Relaxed surfaces of RuGe (P213)

Miller indices refer to the conventional cell with roughly a = 4.8 Å. A slab's termination, or an adsorbate's site, needn't be the most stable one. Unless it was free, the lattice is the bulk crystal's, which may come from another functional.

A (201) slab (20 Ge and 20 Ru atoms), relaxed in r2SCAN:
40
Lattice="4.8542 0 0 0 10.8543 0 0 0 26.3958" pbc="T T F"
Ge 1.811 2.293 7.402
Ru 4.284 1.989 8.21
Ru 0.959 4.609 8.503
Ge 3.377 4.254 8.717
Ge 0.701 10.835 8.694
Ge 1.381 6.911 9.27
Ru 3.084 10.713 9.672
Ru 1.835 2.418 9.879
Ru 4.006 6.212 10.137
Ru 0.676 9.003 10.271
Ge 4.1 1.897 10.604
Ge 0.775 4.451 10.926
Ge 3.184 8.587 10.874
Ge 1.604 0.339 11.54
Ru 1.745 6.749 11.802
Ru 3.024 4.068 11.907
Ru 4.175 10.593 12.375
Ru 0.609 2.46 12.504
Ge 4.015 6.198 12.62
Ge 0.773 8.727 12.911
Ge 3.2 2.128 13.485
Ge 1.588 4.657 13.776
Ru 3.036 8.395 13.892
Ru 1.748 0.261 14.021
Ru 0.597 6.787 14.489
Ru 4.172 4.106 14.594
Ge 4.032 10.515 14.856
Ge 0.757 2.267 15.522
Ge 3.202 6.404 15.47
Ge 1.673 8.958 15.792
Ru 3.103 1.851 16.125
Ru 1.579 4.642 16.259
Ru 4.262 8.436 16.517
Ru 0.657 0.141 16.724
Ge 3.808 3.944 17.126
Ge 3.128 0.019 17.702
Ge 0.95 6.6 17.679
Ru 3.386 6.246 17.893
Ru 1.856 8.865 18.186
Ge 4.238 8.561 18.994
